Relaxed structures from a DFT study of an O vacancy holding one H in amorphous In-Ga-Zn oxide (In:Ga:Zn = 2:1:3)

They can include metastable forms and reference structures, such as a clean host or a free molecule. Learned potentials proposed many of the starting structures, and made any amorphous part.

A periodic cell (Ga12HIn24O89Zn36, charge +1), relaxed in r2SCAN:
162
Lattice="12.6884 0 0 0 12.6884 0 0 0 12.6884" pbc="T T T"
O 4.364 5.502 0.001
Ga 6.174 5.987 0.044
Zn 8.849 10.336 0.099
O 1.388 1.804 0.278
In 6.038 2.374 0.543
O 6.961 0.284 0.648
Ga 1.164 3.61 0.558
O 12.213 12.182 0.557
O 2.092 9.47 0.707
O 4.129 11.952 0.689
O 12.029 3.844 0.772
Zn 8.313 4.173 0.948
O 5.609 7.828 0.901
O 11.941 9.552 0.92
Zn 11.009 5.483 1.011
O 8.808 8.434 0.976
In 0.641 7.952 1.341
Zn 3.877 8.405 1.42
In 8.8 0.952 1.531
O 9.483 11.554 1.543
Ga 3.464 5.452 1.596
In 5.968 11.286 1.607
O 4.373 2.455 1.717
O 7.179 5.858 1.66
O 10.857 1.474 1.751
Zn 2.863 10.912 1.926
Ga 11.262 11.125 1.851
Zn 3.797 0.714 2.049
In 0.431 0.834 1.954
O 2.182 4.218 1.959
O 2.575 7.055 1.962
Zn 7.142 8.386 2.029
Zn 10.438 8.445 1.95
O 7.43 2.621 2.101
O 9.707 4.49 2.219
O 11.607 6.879 2.179
O 4.336 9.842 2.626
O 2.208 12.564 2.782
O 7.18 10.163 2.884
In 11.082 3.14 2.965
O 4.595 5.213 3.086
Ga 6.314 5.841 3.279
O 10.618 9.856 3.28
O 12.23 11.974 3.3
O 5.325 12.634 3.254
Zn 6.607 1.462 3.433
O 0.312 2.431 3.365
Zn 4.247 3.291 3.451
O 8.262 0.437 3.647
O 0.657 8.308 3.573
Zn 1.436 3.985 3.726
Zn 9.186 5.346 3.819
In 8.848 11.059 3.793
O 6.532 7.626 3.916
Zn 2.329 7.226 3.991
H 9.458 7.116 4.052
Zn 5.07 8.955 4.219
In 12.031 6.732 4.327
O 11.008 4.844 4.448
In 12.587 10.11 4.353
O 1.204 5.71 4.513
O 7.448 5.144 4.579
O 5.603 2.532 4.689
Zn 11.608 0.54 4.772
O 2.725 2.922 4.819
Zn 2.154 12.428 4.795
O 10.543 2.241 4.932
O 1.792 10.566 5.098
O 3.722 7.699 5.198
In 5.345 12.006 5.24
In 8.198 7.812 5.258
Zn 8.894 1.073 5.435
O 10.085 12.147 5.373
O 8.4 9.838 5.603
Zn 6.871 3.693 5.674
O 0.609 0.652 5.815
O 4.961 10.078 5.796
Ga 11.123 3.712 5.928
O 11.459 9.344 5.917
O 3.648 0.296 5.985
Ga 1.358 2.334 6.023
In 4.265 2.43 6.319
O 11.947 6.636 6.432
O 0.178 3.641 6.512
Zn 0.912 5.627 6.528
In 2.986 9.594 6.497
Zn 10.124 10.575 6.509
O 6.945 12.278 6.531
O 7.947 2.333 6.617
O 5.216 4.335 6.744
In 4.231 6.476 6.828
O 8.621 7.109 7.114
O 1.406 8.238 7.23
Zn 7.477 10.562 7.249
O 10.296 4.377 7.404
O 2.548 5.439 7.422
Ga 12.435 8.989 7.426
O 2.495 2.274 7.497
Zn 12.538 12.667 7.596
Zn 6.868 1.022 7.853
O 11.11 1.235 8.023
Zn 8.73 3.476 8.01
In 10.521 6.468 7.986
O 0.076 10.752 7.95
O 5.04 1.56 8.144
O 3.843 8.272 8.07
O 9.318 11.135 8.185
In 3.207 0.328 8.301
O 5.718 6.363 8.339
O 3.169 10.913 8.288
Zn 2.339 3.938 8.631
Ga 5.607 4.553 8.576
Zn 9.59 0.352 8.683
O 6.873 9.376 8.674
O 11.436 8.224 8.775
In 7.42 7.35 8.871
Ga 2.217 7.796 8.868
O 1.161 0.141 9.071
O 7.158 3.821 9.088
In 11.694 2.921 9.191
In 4.874 9.911 9.16
O 7.953 0.877 9.485
Ga 1.071 10.978 9.56
O 0.973 3.149 9.725
O 4.159 4.088 9.667
O 9.164 6.56 9.715
O 9.716 3.288 9.807
O 11.835 5.261 9.784
Zn 9.477 10.359 9.862
Zn 4.757 2.233 10.023
O 2.085 6.361 9.979
O 1.375 9.06 10.001
O 5.344 11.686 10.219
O 3.293 1.072 10.427
Zn 10.069 5.008 10.594
O 12.157 10.824 10.748
In 7.9 2.773 10.78
In 11.918 8.718 10.757
In 1.262 1.382 10.856
Ga 0.544 5.777 10.878
O 4.342 8.855 10.886
O 11.78 1.457 11.034
Zn 3.376 5.266 11.051
O 9.845 9.079 11.19
O 2.071 11.343 11.237
In 7.075 12.337 11.21
O 6.103 1.701 11.261
O 6.866 7.119 11.309
O 9.217 11.757 11.282
Zn 2.696 9.443 11.494
Zn 3.888 12.181 11.462
Zn 11.086 12.365 11.479
In 8.877 7.358 11.814
O 1.662 4.772 11.948
Zn 5.942 8.839 11.902
O 12.631 7.186 12.016
O 6.849 4.196 12.255
O 9.647 5.538 12.364
O 6.895 10.416 12.435
O 9.045 2.364 12.518
Zn 0.624 10.802 12.501
Zn 10.991 2.375 12.577

A periodic cell (Ga12HIn24O89Zn36, charge +1), relaxed in HSE06:
162
Lattice="12.6884 0 0 0 12.6884 0 0 0 12.6884" pbc="T T T"
O 4.374 5.503 0.002
Ga 6.182 5.986 0.041
Zn 8.832 10.345 0.126
O 1.395 1.799 0.294
In 6.051 2.377 0.536
O 6.97 0.279 0.65
Ga 1.175 3.603 0.567
O 12.227 12.182 0.587
O 2.091 9.457 0.707
O 4.147 11.932 0.701
O 12.046 3.847 0.788
Zn 8.314 4.169 0.936
O 5.61 7.821 0.89
Zn 10.998 5.481 0.99
O 8.822 8.435 0.953
O 11.955 9.564 0.964
In 0.64 7.955 1.344
Zn 3.878 8.39 1.416
In 8.796 0.96 1.531
O 9.502 11.573 1.546
Ga 3.467 5.451 1.587
In 5.981 11.285 1.61
O 4.414 2.423 1.735
O 7.183 5.86 1.652
O 10.844 1.474 1.768
Zn 2.884 10.896 1.93
Ga 11.269 11.136 1.88
In 0.45 0.825 1.967
O 2.211 4.196 1.959
O 2.567 7.045 1.957
Zn 7.146 8.389 2.003
Zn 10.443 8.461 1.951
Zn 3.817 0.688 2.062
O 7.434 2.611 2.087
O 9.716 4.478 2.197
O 11.608 6.883 2.161
O 4.343 9.815 2.625
O 7.217 10.17 2.846
O 2.213 12.549 2.785
In 11.087 3.14 2.962
O 4.604 5.218 3.07
O 0.308 2.422 3.349
Ga 6.318 5.845 3.267
O 10.608 9.869 3.295
O 12.246 11.966 3.321
O 5.336 12.603 3.272
Zn 6.587 1.456 3.417
Zn 4.251 3.301 3.449
O 8.257 0.448 3.637
O 0.65 8.304 3.568
Zn 1.444 3.971 3.718
Zn 9.175 5.317 3.805
In 8.847 11.086 3.783
O 6.535 7.628 3.898
H 9.449 7.137 4.034
Zn 2.328 7.215 3.99
Zn 5.046 8.923 4.225
In 12.044 6.71 4.287
O 11.011 4.847 4.411
In 12.586 10.094 4.358
O 1.203 5.7 4.5
O 7.439 5.123 4.554
O 5.588 2.52 4.69
Zn 11.61 0.555 4.773
O 2.714 2.921 4.831
Zn 2.133 12.415 4.808
O 10.551 2.268 4.931
O 1.772 10.555 5.13
O 3.717 7.666 5.214
In 8.201 7.869 5.199
In 5.322 11.996 5.257
Zn 8.902 1.113 5.407
O 10.077 12.178 5.365
O 8.393 9.875 5.577
Zn 6.845 3.693 5.67
O 0.6 0.665 5.831
O 4.935 10.07 5.771
Ga 11.109 3.752 5.924
O 11.47 9.391 5.941
O 3.637 0.299 5.978
Ga 1.346 2.345 6.034
In 4.251 2.414 6.314
O 11.934 6.653 6.377
O 0.161 3.657 6.491
Zn 0.896 5.624 6.515
In 2.993 9.594 6.511
Zn 10.111 10.607 6.494
O 7.938 2.333 6.611
O 6.893 12.266 6.555
O 5.187 4.317 6.749
In 4.202 6.468 6.854
O 8.582 7.205 7.066
O 1.408 8.261 7.242
O 10.181 4.491 7.292
Zn 7.48 10.565 7.25
Ga 12.447 9.021 7.436
O 2.489 2.265 7.494
O 2.517 5.453 7.452
Zn 12.558 0.002 7.621
Zn 6.86 1.03 7.854
In 10.454 6.534 7.874
Zn 8.734 3.481 7.999
O 0.053 10.769 7.999
O 11.128 1.244 8.09
O 5.024 1.557 8.139
O 3.837 8.265 8.083
O 9.313 11.132 8.189
In 3.211 0.326 8.309
O 5.727 6.343 8.312
O 3.237 10.928 8.253
Zn 2.341 3.918 8.639
Ga 5.606 4.538 8.571
Zn 9.588 0.345 8.686
O 6.852 9.373 8.666
In 7.4 7.364 8.832
O 11.466 8.182 8.753
Ga 2.21 7.798 8.873
O 1.182 0.129 9.1
O 7.149 3.799 9.085
In 4.877 9.921 9.165
In 11.716 2.861 9.331
O 7.954 0.879 9.491
O 9.149 6.585 9.645
Ga 1.024 10.986 9.61
O 4.164 4.082 9.669
O 1.009 3.089 9.753
O 9.72 3.303 9.778
O 11.878 5.176 9.842
Zn 9.475 10.367 9.874
Zn 4.766 2.221 10.026
O 2.088 6.385 10.01
O 1.365 9.072 9.997
O 5.371 11.675 10.242
O 3.313 1.048 10.435
Zn 10.069 5.055 10.525
In 11.915 8.692 10.727
In 7.913 2.772 10.771
O 12.142 10.798 10.787
In 1.302 1.351 10.892
Ga 0.558 5.774 10.905
O 4.342 8.892 10.889
O 11.804 1.439 11.085
Zn 3.382 5.264 11.052
O 9.863 9.048 11.156
In 7.081 12.344 11.223
O 6.122 1.708 11.268
O 6.875 7.117 11.309
O 2.056 11.345 11.26
O 9.213 11.747 11.292
Zn 2.678 9.434 11.489
Zn 3.902 12.154 11.468
Zn 11.085 12.349 11.531
In 8.873 7.364 11.793
Zn 5.943 8.835 11.9
O 1.676 4.771 11.969
O 12.646 7.206 12.013
O 6.853 4.192 12.253
O 9.661 5.561 12.318
O 6.892 10.416 12.444
O 9.05 2.356 12.502
Zn 0.613 10.778 12.53
Zn 10.996 2.378 12.615

A periodic cell (Ga12HIn24O89Zn36, charge -1), relaxed in r2SCAN:
162
Lattice="12.6884 0 0 0 12.6884 0 0 0 12.6884" pbc="T T T"
O 4.37 5.488 0.018
Ga 6.181 5.987 0.049
Zn 8.89 10.318 0.131
O 1.383 1.799 0.274
O 12.18 12.22 0.534
In 6.051 2.361 0.552
Ga 1.158 3.597 0.59
O 6.969 0.282 0.655
O 2.151 9.417 0.676
O 4.122 12.011 0.668
O 12.025 3.84 0.768
O 5.594 7.818 0.888
O 12.072 9.645 0.86
Zn 8.315 4.169 0.986
Zn 11.021 5.466 1.079
O 8.825 8.437 1.075
In 0.581 7.994 1.363
Zn 3.852 8.414 1.362
In 8.81 0.925 1.555
Ga 3.453 5.468 1.609
O 7.175 5.807 1.641
In 5.943 11.316 1.608
O 9.489 11.548 1.556
O 4.38 2.472 1.715
O 10.847 1.502 1.788
Zn 2.833 10.934 1.832
Ga 11.258 11.059 1.824
Zn 3.769 0.743 2.047
In 0.382 0.843 1.952
O 2.183 4.218 1.975
O 2.548 7.059 1.961
Zn 7.104 8.444 2.041
O 7.444 2.6 2.112
O 11.629 6.869 2.208
O 9.694 4.497 2.282
Zn 10.12 8.162 2.468
O 4.331 9.899 2.542
O 2.183 12.572 2.756
O 7.158 10.23 2.892
In 11.044 3.147 3.036
O 4.589 5.211 3.083
Ga 6.303 5.871 3.257
O 10.612 9.85 3.278
O 12.195 11.975 3.294
O 5.309 12.684 3.264
O 0.306 2.464 3.352
Zn 6.63 1.474 3.468
Zn 4.27 3.302 3.454
O 0.611 8.33 3.596
O 8.276 0.427 3.69
Zn 1.433 4.006 3.742
Zn 9.19 5.542 3.814
O 6.418 7.672 3.751
H 9.52 7.211 3.868
In 8.823 11.012 3.857
Zn 2.292 7.265 3.968
Zn 4.946 8.984 4.153
In 12.011 6.752 4.402
In 12.567 10.133 4.372
O 10.977 4.864 4.501
O 1.202 5.732 4.523
O 7.452 5.191 4.553
O 5.639 2.578 4.704
Zn 11.599 0.501 4.807
O 2.755 2.95 4.818
Zn 2.161 12.459 4.776
O 10.588 2.23 4.999
O 1.763 10.62 5.1
O 3.604 7.853 5.162
In 5.356 12.038 5.248
O 10.078 12.087 5.423
Zn 8.915 1.058 5.475
Zn 6.912 3.761 5.691
O 8.297 9.742 5.669
O 0.623 0.685 5.823
In 7.268 7.828 5.809
O 4.937 10.12 5.759
O 11.465 9.297 5.918
O 3.646 0.342 5.984
Ga 1.396 2.356 6.026
Ga 11.179 3.742 5.961
In 4.314 2.476 6.339
O 0.257 3.704 6.484
Zn 1.053 5.717 6.527
O 11.978 6.575 6.504
In 2.957 9.608 6.477
Zn 10.038 10.427 6.5
O 7.975 2.359 6.624
O 6.952 12.298 6.558
O 5.301 4.34 6.825
In 4.61 6.696 6.777
O 8.587 6.996 7.243
O 1.389 8.232 7.178
Zn 7.475 10.588 7.322
Ga 12.444 9.003 7.445
O 2.538 2.366 7.498
O 10.4 4.304 7.511
O 2.688 5.738 7.516
Zn 12.531 12.675 7.611
Zn 6.889 1.06 7.867
O 0.131 10.768 7.899
O 11.111 1.238 8.039
Zn 8.745 3.489 8.041
In 10.51 6.487 8.025
O 3.864 8.343 8.05
O 5.046 1.54 8.156
O 9.338 11.101 8.207
In 3.194 0.364 8.285
O 3.122 10.944 8.316
Zn 2.37 4.073 8.601
Zn 9.611 0.317 8.698
Ga 5.593 4.559 8.664
O 5.624 6.364 8.729
Ga 2.275 7.597 8.719
O 6.879 9.357 8.727
O 11.387 8.29 8.778
In 7.42 7.293 9.035
O 1.168 0.161 9.065
O 7.158 3.784 9.107
In 11.681 2.99 9.15
In 4.86 9.906 9.178
O 7.973 0.871 9.489
Ga 1.168 10.947 9.491
O 0.979 3.194 9.645
O 4.127 4.025 9.704
O 11.845 5.287 9.829
O 9.235 6.591 9.836
O 9.719 3.303 9.861
O 1.388 8.982 9.895
Zn 9.519 10.33 9.889
Zn 4.761 2.194 10.042
O 2.105 6.345 10.044
O 5.358 11.686 10.219
O 3.275 1.06 10.435
Zn 10.091 5.012 10.66
In 11.965 8.739 10.749
O 12.182 10.847 10.674
In 1.252 1.453 10.819
In 7.908 2.763 10.804
Ga 0.555 5.783 10.925
O 4.364 8.875 10.918
O 11.787 1.499 11.022
Zn 3.39 5.233 11.078
O 2.097 11.262 11.205
In 7.096 12.318 11.217
O 6.113 1.674 11.27
O 9.889 9.102 11.271
O 9.241 11.766 11.275
O 6.943 7.138 11.372
Zn 2.629 9.309 11.427
Zn 3.872 12.147 11.438
Zn 11.114 12.383 11.447
In 8.953 7.367 11.926
Zn 5.965 8.845 11.916
O 1.662 4.733 11.962
O 12.64 7.203 12.027
O 6.85 4.175 12.249
O 9.653 5.508 12.438
O 9.045 2.337 12.541
O 6.93 10.416 12.451
Zn 0.623 10.847 12.453
Zn 10.986 2.38 12.587

A periodic cell (Ga12HIn24O89Zn36, charge -1), relaxed in HSE06:
162
Lattice="12.6884 0 0 0 12.6884 0 0 0 12.6884" pbc="T T T"
O 4.373 5.513 0.025
Ga 6.186 5.995 0.051
Zn 8.877 10.346 0.109
O 1.387 1.814 0.276
O 6.971 0.285 0.646
In 6.058 2.365 0.555
Ga 1.159 3.608 0.601
O 12.255 12.182 0.575
O 2.073 9.45 0.663
O 4.141 11.998 0.674
O 12.028 3.833 0.76
O 5.621 7.83 0.877
Zn 8.31 4.176 1.006
O 8.836 8.454 1.013
O 11.94 9.583 0.994
Zn 10.993 5.436 1.079
In 0.617 7.973 1.351
Zn 3.878 8.404 1.37
O 9.512 11.588 1.497
In 8.803 0.932 1.552
Ga 3.462 5.477 1.617
O 7.182 5.822 1.635
In 5.961 11.318 1.596
O 4.407 2.454 1.734
O 10.847 1.483 1.791
Zn 2.855 10.933 1.838
Ga 11.259 11.147 1.873
In 0.421 0.856 1.961
O 2.194 4.23 1.98
O 2.562 7.078 1.955
Zn 7.155 8.431 2.039
Zn 3.8 0.723 2.06
O 7.443 2.586 2.109
O 11.647 6.871 2.13
Zn 10.443 8.436 2.053
O 9.698 4.486 2.302
O 4.334 9.882 2.528
O 7.191 10.237 2.84
O 2.198 12.57 2.762
In 11.038 3.114 3.049
O 4.613 5.216 3.071
O 0.311 2.465 3.329
Ga 6.327 5.873 3.256
O 10.574 9.918 3.313
O 12.224 11.997 3.326
O 5.322 12.653 3.277
Zn 6.619 1.462 3.463
Zn 4.263 3.315 3.461
O 0.544 8.331 3.58
O 8.273 0.417 3.68
Zn 1.411 4.027 3.744
O 6.441 7.675 3.744
Zn 9.241 5.532 3.867
In 8.793 11.008 3.885
Zn 2.212 7.282 3.99
H 9.829 7.124 4.083
Zn 4.926 8.956 4.148
In 11.874 6.763 4.37
In 12.544 10.124 4.374
O 11.031 4.767 4.491
O 7.471 5.175 4.537
O 1.111 5.758 4.491
O 5.623 2.563 4.709
Zn 11.592 0.483 4.836
O 2.741 2.975 4.831
Zn 2.131 12.445 4.789
O 10.595 2.2 5.018
O 3.571 7.849 5.148
O 1.728 10.61 5.122
In 5.32 12.04 5.263
O 10.049 12.088 5.433
Zn 8.915 1.071 5.46
Zn 6.892 3.76 5.682
O 8.254 9.747 5.676
O 4.895 10.124 5.724
In 7.229 7.84 5.816
O 0.618 0.694 5.851
O 11.467 9.349 5.946
O 3.627 0.354 5.981
Ga 1.402 2.357 6.04
Ga 11.192 3.713 5.982
In 4.304 2.474 6.341
O 0.265 3.696 6.502
Zn 1.012 5.731 6.486
O 11.934 6.577 6.475
In 2.948 9.603 6.472
Zn 10.005 10.429 6.498
O 7.966 2.358 6.623
O 6.893 12.29 6.575
O 5.288 4.324 6.825
In 4.614 6.726 6.772
O 8.558 7.02 7.227
O 1.378 8.245 7.166
Zn 7.453 10.594 7.332
O 2.544 2.365 7.506
O 10.389 4.307 7.507
O 2.652 5.765 7.502
Ga 12.449 9.027 7.452
Zn 12.546 0.003 7.651
Zn 6.877 1.065 7.867
In 10.471 6.501 7.965
O 3.852 8.347 8.045
O 0.109 10.776 7.964
O 11.11 1.234 8.097
Zn 8.746 3.468 8.052
O 5.03 1.538 8.155
O 9.308 11.097 8.21
In 3.196 0.368 8.298
O 3.144 10.955 8.3
Zn 2.36 4.08 8.597
Zn 9.603 0.3 8.739
Ga 5.588 4.552 8.655
O 5.619 6.353 8.72
Ga 2.269 7.56 8.68
O 11.386 8.267 8.749
O 6.853 9.345 8.733
In 7.399 7.287 9.012
O 1.189 0.153 9.094
O 7.151 3.781 9.116
In 11.674 2.98 9.196
In 4.844 9.907 9.184
O 7.958 0.883 9.499
Ga 1.188 10.939 9.515
O 0.972 3.173 9.648
O 4.125 4.028 9.7
O 9.218 6.59 9.792
O 9.715 3.303 9.874
O 11.862 5.264 9.869
O 1.389 8.963 9.866
Zn 9.476 10.304 9.88
Zn 4.755 2.194 10.044
O 2.11 6.336 10.036
O 5.372 11.682 10.217
O 3.274 1.059 10.448
Zn 10.091 5.034 10.637
In 11.972 8.713 10.691
In 1.261 1.461 10.83
In 7.903 2.776 10.815
O 12.225 10.802 10.751
Ga 0.57 5.788 10.935
O 4.37 8.89 10.926
O 11.8 1.465 11.054
Zn 3.396 5.232 11.083
O 9.91 9.07 11.228
O 2.131 11.227 11.196
O 9.249 11.765 11.235
In 7.093 12.338 11.211
O 6.114 1.691 11.28
O 6.944 7.132 11.36
Zn 2.618 9.273 11.401
Zn 3.881 12.135 11.435
Zn 11.142 12.343 11.478
In 8.945 7.366 11.885
Zn 5.981 8.847 11.907
O 1.669 4.742 11.976
O 0.002 7.248 12.002
O 6.845 4.174 12.267
O 9.644 5.526 12.418
O 6.927 10.438 12.427
O 9.04 2.337 12.542
Zn 0.645 10.791 12.484
Zn 10.986 2.371 12.599

A periodic cell (Ga12HIn24O89Zn36, charge +1), relaxed in r2SCAN:
162
Lattice="12.6884 0 0 0 12.6884 0 0 0 12.6884" pbc="T T T"
O 4.365 5.499 0.026
Ga 6.177 5.984 0.06
Zn 8.849 10.33 0.147
O 1.395 1.823 0.273
In 6.039 2.384 0.561
Ga 1.156 3.628 0.565
O 12.256 12.191 0.557
O 6.969 0.273 0.683
O 1.999 9.539 0.702
O 4.112 11.969 0.704
O 12.016 3.812 0.78
O 5.623 7.836 0.934
Zn 8.299 4.199 1.026
Zn 11.009 5.452 1.048
O 8.78 8.444 0.982
O 11.822 9.541 1.108
In 0.63 7.986 1.355
Zn 3.919 8.385 1.514
In 8.797 0.941 1.566
Ga 3.46 5.461 1.621
In 5.941 11.284 1.619
O 4.38 2.472 1.748
O 7.167 5.846 1.665
O 9.49 11.495 1.676
O 10.865 1.435 1.796
Ga 11.289 11.178 1.819
Zn 2.859 10.92 1.939
In 0.435 0.874 1.956
O 2.163 4.235 1.976
O 2.571 7.08 1.972
Zn 10.4 8.351 1.959
Zn 3.786 0.734 2.051
O 7.437 2.616 2.11
Zn 7.162 8.345 2.098
O 11.659 6.855 2.182
O 9.708 4.524 2.284
O 4.311 9.857 2.666
O 2.183 12.588 2.791
O 7.095 10.163 2.943
In 11.047 3.131 3.002
O 4.588 5.227 3.11
Ga 6.335 5.827 3.313
O 12.202 11.87 3.327
O 5.3 12.649 3.269
Zn 6.579 1.49 3.438
O 0.297 2.433 3.383
Zn 4.254 3.314 3.486
O 10.345 9.64 3.469
O 0.671 8.333 3.602
O 8.226 0.465 3.683
Zn 1.421 3.993 3.747
Zn 9.248 5.519 3.865
O 6.574 7.598 3.935
In 8.725 11.091 3.872
Zn 2.35 7.233 4.022
Zn 5.204 8.981 4.242
In 11.993 6.735 4.35
H 10.586 9.322 4.363
In 0.199 10.183 4.392
O 11.057 4.807 4.486
O 7.473 5.011 4.508
O 1.196 5.734 4.523
O 5.593 2.527 4.723
Zn 11.609 0.521 4.805
O 2.719 2.923 4.842
Zn 2.249 12.539 4.803
O 10.549 2.216 4.968
In 8.536 7.723 5.131
O 2.044 10.64 5.085
O 3.762 7.728 5.21
In 5.38 12.032 5.257
O 10.07 12.152 5.374
Zn 8.886 1.078 5.478
O 8.462 9.789 5.641
Zn 6.902 3.672 5.69
O 0.633 0.65 5.813
O 11.543 9.462 5.819
O 5.083 10.091 5.84
O 3.702 0.327 6.036
Ga 11.14 3.684 5.955
Ga 1.37 2.342 6.063
In 4.282 2.457 6.362
Zn 0.932 5.652 6.53
O 11.989 6.72 6.476
In 3.107 9.589 6.522
O 6.997 12.278 6.536
O 0.195 3.65 6.558
Zn 10.144 10.615 6.553
O 7.961 2.333 6.672
O 5.239 4.348 6.773
In 4.29 6.478 6.817
O 8.689 7.131 7.129
O 1.461 8.276 7.196
Zn 7.459 10.497 7.206
O 2.571 5.491 7.435
Ga 12.457 8.962 7.37
O 2.514 2.295 7.531
O 10.367 4.337 7.473
Zn 12.553 12.661 7.618
Zn 6.89 1.001 7.891
O 0.114 10.738 7.92
O 11.134 1.243 8.021
In 10.536 6.472 8.018
Zn 8.744 3.49 8.051
O 3.893 8.273 8.095
O 5.07 1.568 8.18
O 9.34 11.154 8.218
In 3.247 0.34 8.335
O 3.185 10.915 8.325
O 5.751 6.378 8.354
Zn 2.352 3.982 8.648
Ga 5.633 4.574 8.61
Zn 9.614 0.366 8.697
O 11.423 8.279 8.73
O 6.919 9.406 8.736
In 7.468 7.368 8.832
Ga 2.247 7.776 8.838
O 1.192 0.139 9.066
In 11.697 2.981 9.138
O 7.174 3.823 9.126
In 4.903 9.909 9.218
O 7.983 0.876 9.526
Ga 1.168 10.954 9.508
O 0.964 3.185 9.72
O 4.172 4.108 9.688
O 9.174 6.558 9.749
O 11.841 5.329 9.797
O 9.74 3.295 9.854
Zn 9.386 10.339 9.879
O 2.1 6.362 9.98
O 1.403 9.042 9.972
Zn 4.776 2.257 10.051
O 5.365 11.708 10.23
O 3.298 1.105 10.45
Zn 10.091 5.017 10.635
In 11.925 8.751 10.701
In 1.259 1.414 10.835
In 7.92 2.78 10.822
O 12.236 10.833 10.77
Ga 0.551 5.833 10.897
O 4.36 8.848 10.928
O 11.79 1.442 11.029
Zn 3.379 5.281 11.076
O 9.86 9.076 11.191
O 2.157 11.316 11.186
In 7.092 12.344 11.241
O 6.114 1.696 11.287
O 6.865 7.111 11.34
O 9.232 11.733 11.347
Zn 11.104 12.349 11.419
Zn 2.694 9.397 11.508
Zn 3.911 12.203 11.469
In 8.877 7.357 11.82
Zn 5.964 8.828 11.943
O 1.648 4.81 11.971
O 12.654 7.267 12.011
O 6.866 4.185 12.277
O 9.656 5.547 12.4
O 6.895 10.427 12.459
Zn 0.712 10.884 12.463
O 9.06 2.328 12.552
Zn 10.994 2.35 12.576

A periodic cell (Ga12HIn24O89Zn36, charge +1), relaxed in HSE06:
162
Lattice="12.6884 0 0 0 12.6884 0 0 0 12.6884" pbc="T T T"
O 4.371 5.499 0.024
Ga 6.181 5.981 0.063
Zn 8.825 10.339 0.174
O 1.395 1.823 0.28
In 6.053 2.385 0.556
Ga 1.165 3.628 0.561
O 12.25 12.193 0.591
O 6.976 0.271 0.685
O 2.007 9.52 0.711
O 4.126 11.955 0.712
O 12.033 3.82 0.784
O 5.618 7.826 0.935
Zn 8.293 4.197 1.031
Zn 11.002 5.452 1.032
O 8.796 8.444 0.964
O 11.854 9.559 1.128
In 0.635 7.981 1.362
Zn 3.915 8.377 1.509
In 8.795 0.95 1.566
Ga 3.467 5.459 1.614
In 5.95 11.286 1.619
O 7.167 5.841 1.663
O 9.502 11.516 1.676
O 10.854 1.444 1.814
O 4.419 2.446 1.762
Zn 2.879 10.912 1.941
Ga 11.289 11.179 1.861
In 0.448 0.872 1.958
O 2.186 4.22 1.965
O 2.568 7.068 1.972
Zn 10.406 8.362 1.961
Zn 3.804 0.713 2.061
O 7.441 2.605 2.098
Zn 7.164 8.354 2.079
O 11.663 6.861 2.171
O 9.721 4.512 2.267
O 4.315 9.837 2.668
O 2.185 12.582 2.788
O 7.129 10.177 2.904
In 11.053 3.133 3.008
O 4.597 5.231 3.097
Ga 6.34 5.835 3.308
O 5.31 12.624 3.284
Zn 6.564 1.483 3.426
O 0.295 2.425 3.365
O 12.224 11.857 3.351
Zn 4.263 3.323 3.484
O 10.348 9.675 3.456
O 0.671 8.331 3.6
O 8.225 0.474 3.675
Zn 1.431 3.983 3.733
Zn 9.241 5.505 3.849
O 6.58 7.604 3.915
In 8.717 11.114 3.864
Zn 2.353 7.219 4.025
Zn 5.184 8.95 4.245
In 12.004 6.723 4.328
H 10.602 9.368 4.345
In 0.224 10.17 4.4
O 11.061 4.811 4.463
O 7.466 5.007 4.498
O 1.193 5.725 4.508
O 5.584 2.52 4.724
Zn 11.61 0.532 4.799
O 2.712 2.921 4.846
Zn 2.237 12.533 4.807
O 10.561 2.237 4.969
In 8.548 7.758 5.082
O 2.041 10.636 5.119
O 3.757 7.698 5.235
In 5.361 12.021 5.27
O 10.064 12.175 5.365
Zn 8.895 1.112 5.452
O 8.465 9.812 5.611
Zn 6.878 3.677 5.686
O 0.627 0.659 5.822
O 11.562 9.493 5.823
O 5.076 10.081 5.814
O 3.699 0.335 6.019
Ga 11.132 3.715 5.956
Ga 1.364 2.349 6.064
In 4.272 2.444 6.356
O 11.989 6.731 6.437
O 0.19 3.659 6.528
Zn 0.921 5.636 6.515
In 3.13 9.588 6.537
Zn 10.138 10.633 6.53
O 6.96 12.27 6.547
O 7.957 2.336 6.665
O 5.215 4.331 6.781
In 4.256 6.47 6.853
O 8.682 7.2 7.083
O 1.465 8.312 7.214
Zn 7.464 10.498 7.192
O 10.294 4.416 7.405
Ga 12.464 8.989 7.377
O 2.51 2.276 7.523
O 2.547 5.481 7.453
Zn 12.571 12.686 7.627
Zn 6.884 1.008 7.887
In 10.503 6.502 7.941
Zn 8.748 3.491 8.045
O 0.064 10.755 7.971
O 11.14 1.248 8.075
O 3.888 8.263 8.113
O 5.055 1.562 8.172
O 9.34 11.142 8.213
In 3.249 0.33 8.335
O 5.767 6.358 8.327
O 3.293 10.932 8.273
Zn 2.353 3.951 8.649
Ga 5.634 4.56 8.605
Zn 9.603 0.348 8.691
O 11.457 8.236 8.718
O 6.904 9.397 8.713
In 7.463 7.379 8.771
Ga 2.237 7.806 8.855
O 1.205 0.122 9.086
O 7.166 3.802 9.127
In 4.919 9.923 9.221
In 11.703 2.912 9.269
O 7.981 0.876 9.529
Ga 1.061 10.973 9.582
O 0.984 3.127 9.735
O 4.176 4.102 9.687
O 9.157 6.578 9.692
O 9.738 3.31 9.841
O 11.871 5.274 9.829
Zn 9.388 10.348 9.889
Zn 4.782 2.241 10.049
O 2.101 6.4 10.003
O 1.385 9.072 9.979
O 5.386 11.698 10.263
O 3.31 1.082 10.447
Zn 10.089 5.059 10.583
In 11.909 8.716 10.687
In 7.927 2.776 10.818
O 12.191 10.805 10.812
In 1.289 1.383 10.864
Ga 0.561 5.834 10.907
O 4.354 8.897 10.932
O 11.807 1.431 11.067
Zn 3.383 5.286 11.069
O 9.866 9.045 11.159
O 2.101 11.339 11.226
O 6.126 1.704 11.295
In 7.093 12.353 11.256
O 6.865 7.106 11.354
O 9.22 11.723 11.353
Zn 2.676 9.421 11.502
Zn 3.906 12.177 11.472
Zn 11.09 12.346 11.482
In 8.864 7.362 11.8
Zn 5.956 8.82 11.947
O 1.658 4.804 11.967
O 12.667 7.277 12.01
O 6.874 4.178 12.281
O 9.671 5.575 12.364
O 9.064 2.304 12.534
O 6.886 10.426 12.47
Zn 0.664 10.83 12.515
Zn 10.996 2.358 12.612
